Relaxed structures from a DFT study of the aqueous equilibrium [AlF2(H2O)4]⁺ ⇌ [AlF2(OH)(H2O)3] + H⁺

They can include metastable forms and fragments. Learned potentials proposed many of the starting structures.

A dissolved species (1 Al, 2 F, 8 H and 4 O atoms, charge +1, singlet), relaxed in B3LYP-D4 in a continuum of water:
15
pbc="F F F"
Al 0.024 -0.032 0.073
F 1.652 0.477 -0.23
F -1.6 -0.548 0.387
O -0.342 1.675 0.975
O -0.552 0.755 -1.637
O 0.598 -0.816 1.781
O 0.4 -1.753 -0.798
H -1.261 1.986 1.023
H 0.204 2.445 0.743
H -1.36 0.414 -2.056
H 0.106 0.869 -2.344
H 1.408 -0.477 2.196
H -0.06 -0.921 2.489
H -0.342 -2.266 -1.16
H 1.124 -1.807 -1.443

A dissolved species (1 Al, 2 F, 6 H and 3 O atoms, charge +1, singlet), relaxed in B3LYP-D4 in a continuum of water:
12
pbc="F F F"
Al 0.548 0.102 0.058
F 1.502 -0.216 -1.311
F 1.054 0.684 1.571
O 0.776 -1.72 0.665
O -1.276 -0.232 -0.126
O 0.234 1.907 -0.557
H 0.661 -2.463 0.048
H 0.425 -2.005 1.526
H -1.715 -1.08 0.063
H -1.933 0.405 -0.456
H -0.248 2.546 -0.003
H -0.028 2.072 -1.479

A dissolved species with 12 outer waters (1 Al, 2 F, 32 H and 16 O atoms, charge +1, singlet), relaxed in B3LYP-D4 in a continuum of water:
51
pbc="F F F"
Al -0.298 -0.378 -1.057
F 1.297 0.103 -1.701
F -1.849 -0.965 -0.367
O -0.599 1.427 -0.43
O -1.152 0.113 -2.691
O 0.557 -0.92 0.568
O -0.014 -2.187 -1.796
H -1.513 1.574 -0.088
H 0.016 1.795 0.268
H -1.895 -0.398 -3.114
H -1.101 1.033 -3.08
H 1.396 -0.467 0.871
H 0.003 -1.046 1.387
H -0.839 -2.732 -1.885
H 0.451 -2.237 -2.647
O -3.063 1.188 0.699
H -3.916 1.491 0.354
H -2.927 0.279 0.355
O 2.739 0.336 1.423
H 3.348 0.241 0.652
H 3.141 -0.136 2.197
O -2.526 -3.149 -1.742
H -2.585 -2.488 -1.019
H -2.861 -3.987 -1.388
O -0.743 -1.098 2.892
H -1.55 -1.633 2.945
H -1.035 -0.148 2.988
O -1.382 1.514 2.947
H -2.047 1.52 2.228
H -0.568 1.874 2.532
O 3.918 -0.05 -1.018
H 3.001 -0.016 -1.366
H 4.372 0.701 -1.431
O 1.683 2.615 -2.66
H 1.588 1.723 -2.258
H 1.78 3.217 -1.907
O -3.052 -1.392 -3.805
H -3.045 -2.128 -3.152
H -3.946 -1.019 -3.762
O 0.934 2.316 1.543
H 1.699 1.684 1.562
H 1.31 3.208 1.509
O -0.841 2.539 -3.721
H -1.413 3.204 -3.308
H 0.063 2.708 -3.354
O 3.632 -0.95 3.636
H 2.785 -1.277 4.034
H 4.142 -1.748 3.433
O 1.235 -1.696 4.719
H 1.168 -2.642 4.921
H 0.502 -1.518 4.081

A dissolved species (1 Al, 2 F, 5 H and 3 O atoms, singlet), relaxed in B3LYP-D4 in a continuum of water:
11
pbc="F F F"
Al 0.068 0.079 0.103
F -0.666 1.365 0.974
F 1.735 0.313 -0.242
O -0.346 0.954 -1.658
O -0.807 -1.37 -0.344
O 0.476 -0.806 1.844
H 0.107 1.792 -1.856
H -1.283 1.1 -1.874
H -1.153 -1.423 -1.244
H 0.866 -1.696 1.807
H 1.003 -0.308 2.491

A dissolved species (1 Al, 2 F, 3 H and 2 O atoms, singlet), relaxed in B3LYP-D4 in a continuum of water:
8
pbc="F F F"
Al -0.243 -0.568 -0.209
F -1.687 -0.781 0.649
F -0.442 -0.984 -1.835
O 1.177 -1.254 0.476
O 0.039 1.276 -0.292
H 1.262 -1.317 1.437
H -0.635 1.889 -0.638
H 0.529 1.739 0.411

A dissolved species (1 Al, 2 F, 7 H and 4 O atoms, singlet), relaxed in B3LYP-D4 in a continuum of water:
14
pbc="F F F"
Al 0.443 -0.126 -0.243
F -0.288 -0.761 -1.717
F 2.095 -0.583 -0.673
O 0.818 0.622 1.353
O 0.605 1.646 -1.191
O -1.481 0.408 0.22
O 0.091 -1.926 0.6
H -2.185 -0.119 -0.19
H 0.5 2.44 -0.641
H 1.756 0.579 1.58
H -0.562 -2.496 0.16
H -1.695 0.469 1.165
H 0.039 1.776 -1.97
H -0.136 -1.928 1.545

A dissolved species (1 Al, 2 F, 5 H and 3 O atoms, singlet), relaxed in B3LYP-D4 in a continuum of water:
11
pbc="F F F"
Al 0.348 0.446 0.299
F 1.837 1.29 -0.066
F -0.533 1.791 0.916
O 0.111 0.212 -1.575
O 0.973 -0.855 1.305
O -1.412 -0.57 0.333
H -0.516 -0.411 -1.978
H 0.831 0.392 -2.201
H 1.925 -0.82 1.465
H -1.386 -1.402 0.836
H -2.178 -0.073 0.666

A dissolved species (1 Al, 2 F, 3 H and 2 O atoms, singlet), relaxed in B3LYP-D4 in a continuum of water:
8
pbc="F F F"
Al -0.253 -0.562 -0.2
F -1.663 -0.758 0.716
F -0.519 -0.964 -1.82
O 1.182 -1.265 0.435
O 0.049 1.278 -0.292
H 1.283 -1.365 1.391
H -0.618 1.896 -0.643
H 0.54 1.739 0.413

A dissolved species with 12 outer waters (1 Al, 2 F, 29 H and 15 O atoms, singlet), relaxed in B3LYP-D4 in a continuum of water:
47
pbc="F F F"
Al 0.873 0.585 -0.378
F 1.057 1.994 0.633
F 2.067 0.235 -1.589
O -0.132 1.607 -1.681
O -0.493 -0.517 -0.098
O 1.961 -0.376 0.915
H 0.313 2.422 -2.058
H -1.035 1.896 -1.352
H -1.341 -0.364 -0.554
H 2.039 -1.371 0.821
H 1.695 -0.241 1.862
O -3.153 -2.255 1.378
H -3.823 -2.937 1.532
H -2.344 -2.733 1.076
O -2.503 2.251 -0.65
H -2.897 1.351 -0.627
H -2.197 2.413 0.275
O -1.423 -0.21 2.42
H -2.147 -0.861 2.468
H -1.066 -0.332 1.498
O -1.359 2.543 1.873
H -1.53 1.633 2.2
H -0.455 2.476 1.501
O 2.055 -3.04 0.951
H 2.12 -3.088 1.935
H 1.107 -3.222 0.76
O 2.526 2.895 -4.777
H 2.124 3.101 -5.635
H 2.427 1.915 -4.67
O 2.274 0.221 -4.266
H 1.455 -0.148 -4.63
H 2.153 0.197 -3.29
O 1.023 3.773 -2.689
H 1.632 4.173 -2.049
H 1.591 3.503 -3.458
O -3.298 -0.424 -0.703
H -3.714 -0.825 -1.48
H -3.373 -1.092 0.02
O -0.691 -3.113 0.383
H -0.834 -3.569 -0.46
H -0.568 -2.147 0.146
O 1.058 -0.305 3.466
H 1.217 0.433 4.074
H 0.09 -0.283 3.245
O 2.18 -2.82 3.713
H 1.589 -3.408 4.207
H 1.746 -1.935 3.741

A dissolved species with 12 outer waters (1 Al, 2 F, 31 H and 16 O atoms, singlet), relaxed in B3LYP-D4 in a continuum of water:
50
pbc="F F F"
Al 1.401 -0.731 -0.533
F 1.144 -1.664 -2.035
F 3.187 -0.878 -0.551
O 1.38 0.166 1.091
O 1.521 0.884 -1.63
O -0.559 -0.469 -0.437
O 1.203 -2.478 0.416
H -1.204 -1.036 -0.937
H 1.925 1.699 -1.22
H 2.259 0.33 1.455
H 0.503 -3.075 0.04
H -0.93 -0.34 0.447
H 0.703 1.189 -2.104
H 0.937 -2.353 1.354
O 0.115 -1.429 2.762
H 0.585 -0.704 2.25
H 0.489 -1.43 3.654
O -2.301 -1.991 -1.832
H -1.858 -1.715 -2.672
H -1.877 -2.828 -1.541
O -0.727 -0.934 -3.808
H 0.031 -1.221 -3.249
H -0.836 0.01 -3.564
O 0.277 2.576 1.088
H 0.642 1.643 1.13
H 0.118 2.85 2.018
O -2.153 -2.747 1.8
H -2.734 -2.08 1.367
H -1.403 -2.237 2.179
O -1.89 2.609 -0.547
H -1.126 2.583 0.09
H -2.524 1.96 -0.206
O -0.75 1.715 -2.837
H -0.653 2.47 -3.437
H -1.236 2.06 -2.039
O 2.588 3.03 -0.41
H 3.311 2.496 -0.004
H 1.859 3.045 0.25
O 4.52 1.221 0.448
H 4.112 0.419 0.041
H 5.38 1.321 0.013
O -3.794 -1.015 0.315
H -3.584 -0.076 0.43
H -3.365 -1.264 -0.533
O -0.97 -3.906 -0.337
H -0.989 -4.875 -0.303
H -1.453 -3.588 0.476
O -0.152 3.346 3.741
H -0.07 4.305 3.865
H -1.051 3.14 4.045
